Relaxed structures: Pbca PdS2(001) on F-43m GaAs(100)

1 cell of PdS2(001) on 2 of GaAs(100), with [010] along [001]; the film is strained by +3.1% and +1.6% in the plane and −5.1% along its normal. The learned potential PET-MAD placed the film on the substrate, for up to three pairs of terminations. DFT then relaxed up to 6 Å on each side of the interface, with the rest of the substrate held and the rest of the film rigid, and the same atoms of each slab alone.

The interface (16 As, 16 Ga, 12 Pd and 24 S atoms), relaxed in r2SCAN+rVV10:
68
Lattice="3.9949 3.9949 0 -3.9949 3.9949 0 0 0 56" pbc="T T F"
Ga -3.994 3.994 7.105
As -0.006 2.286 7.199
As -0.003 5.702 7.199
Ga 1.994 1.995 8.707
Ga 1.993 5.991 8.706
As -2 3.992 10.155
As 1.999 3.991 10.153
Ga 0 0 11.562
Ga 0 3.995 11.562
As 0 1.998 12.974
As 0 5.992 12.974
Ga -1.998 1.998 14.387
Ga 1.998 1.998 14.387
As -1.998 3.995 15.799
As 1.997 3.995 15.799
Ga 0 0 17.212
Ga 0 3.995 17.212
As 0 1.998 18.624
As 0 5.992 18.624
Ga -1.998 1.998 20.036
Ga 1.998 1.998 20.036
As -1.998 3.995 21.449
As 1.997 3.995 21.449
Ga 0.002 0.008 22.876
Ga -0.003 3.989 22.861
As -0.008 2.01 24.279
As 0.001 5.984 24.26
Ga -1.986 5.985 25.699
Ga 1.978 5.975 25.717
As -2.309 4.007 27.161
As 2.276 3.992 27.209
Ga -0.024 3.848 27.582
S 0.595 5.869 29.849
S -0.261 2.728 29.89
Pd -1.384 4.739 30.45
Pd 2.616 4.72 30.358
S 1.523 2.746 30.992
S -3.388 3.62 30.997
S -1.428 1.608 33.449
S -0.559 4.735 33.449
Pd 0.558 2.728 34.022
Pd 0.56 6.724 34.017
S 2.545 3.849 34.587
S -2.313 4.715 34.587
S -0.315 2.715 37.033
S 0.545 5.846 37.035
Pd -1.437 4.722 37.6
Pd 2.557 4.724 37.6
S 1.434 2.733 38.167
S -3.426 3.603 38.167
S -1.426 1.605 40.617
S -0.562 4.734 40.618
Pd 0.559 2.727 41.183
Pd 0.56 6.723 41.182
S 2.545 3.849 41.749
S -2.313 4.715 41.749
S -0.315 2.715 44.195
S 0.545 5.846 44.197
Pd -1.437 4.722 44.762
Pd 2.557 4.724 44.762
S 1.437 2.735 45.325
S -3.428 3.605 45.326
S -1.443 1.592 47.791
S -0.573 4.721 47.791
Pd 0.554 2.706 48.31
Pd 0.541 6.717 48.309
S 2.529 3.827 48.917
S -2.333 4.696 48.917

The strained slab of Pbca PdS2(001) alone (12 Pd and 24 S atoms), relaxed in r2SCAN+rVV10:
36
Lattice="3.9949 3.9949 0 -3.9949 3.9949 0 0 0 33.6" pbc="T T F"
S -0.34 2.703 7.255
S 0.536 5.822 7.255
Pd -1.438 4.705 7.87
Pd 2.538 4.724 7.87
S 1.428 2.726 8.389
S -3.436 3.595 8.389
S -1.434 1.603 10.859
S -0.566 4.732 10.859
Pd 0.555 2.723 11.423
Pd 0.553 6.72 11.424
S 2.539 3.844 11.995
S -2.319 4.711 11.995
S -0.321 2.711 14.441
S 0.539 5.841 14.443
Pd -1.443 4.717 15.008
Pd 2.551 4.719 15.008
S 1.428 2.729 15.575
S -3.432 3.598 15.575
S -1.432 1.6 18.025
S -0.568 4.729 18.026
Pd 0.553 2.722 18.59
Pd 0.554 6.718 18.59
S 2.539 3.844 19.157
S -2.319 4.711 19.157
S -0.321 2.711 21.603
S 0.539 5.841 21.605
Pd -1.443 4.717 22.17
Pd 2.551 4.719 22.17
S 1.431 2.731 22.733
S -3.434 3.6 22.734
S -1.449 1.587 25.198
S -0.579 4.716 25.199
Pd 0.548 2.701 25.718
Pd 0.535 6.712 25.716
S 2.523 3.822 26.325
S -2.339 4.691 26.325

The interface (16 As, 16 Ga, 12 Pd and 24 S atoms), relaxed in r2SCAN+rVV10:
68
Lattice="3.9949 3.9949 0 -3.9949 3.9949 0 0 0 57.6" pbc="T T F"
As 0.002 5.972 7.277
Ga -1.498 5.989 9.062
Ga 1.494 5.989 9.069
As -1.999 3.994 10.389
As 1.998 3.991 10.39
Ga 0 0.022 11.822
Ga -0.001 3.974 11.821
As 0 1.998 13.237
As 0 5.992 13.237
Ga -1.998 1.998 14.649
Ga 1.998 1.998 14.649
As -1.998 3.995 16.062
As 1.997 3.995 16.062
Ga 0 0 17.474
Ga 0 3.995 17.474
As 0 1.998 18.887
As 0 5.992 18.887
Ga -1.998 1.998 20.299
Ga 1.998 1.998 20.299
As -1.998 3.995 21.711
As 1.997 3.995 21.711
Ga 0 0 23.124
Ga 0 3.995 23.124
As 0.004 1.995 24.529
As 0.006 5.993 24.523
Ga 2.009 2.011 25.939
Ga 1.999 5.963 25.945
As -1.951 3.988 27.301
As 2.031 3.984 27.382
Ga -3.891 3.987 28.746
Ga 0.007 4.04 28.772
S -0.117 6.026 29.912
As -0.273 1.966 30.187
Pd 1.596 5.373 31.387
S -1.908 4.192 31.81
Pd 1.002 2.198 32.325
S -0.087 4.318 32.694
S 3.2 4.732 32.866
S 1.836 2.171 34.835
S -2.973 2.996 34.854
Pd -1.004 4.148 35.425
Pd 2.977 4.16 35.401
S 0.125 2.163 36.034
S 0.988 5.292 36.034
S 2.983 3.294 38.482
S -1.873 4.158 38.48
Pd 1 2.17 39.047
Pd 1 6.166 39.047
S -0.988 1.051 39.614
S -0.123 4.176 39.614
S 1.876 2.182 42.066
S -2.983 3.048 42.064
Pd -0.998 4.17 42.63
Pd 2.998 4.17 42.629
S 0.125 2.163 43.196
S 0.988 5.292 43.196
S 2.983 3.294 45.644
S -1.873 4.158 45.642
Pd 1 2.17 46.209
Pd 1 6.166 46.209
S -0.99 1.052 46.773
S -0.12 4.178 46.772
S 1.865 2.168 49.238
S -3 3.035 49.238
Pd -1.003 4.148 49.757
Pd 2.979 4.164 49.756
S 0.104 2.144 50.364
S 0.972 5.269 50.365
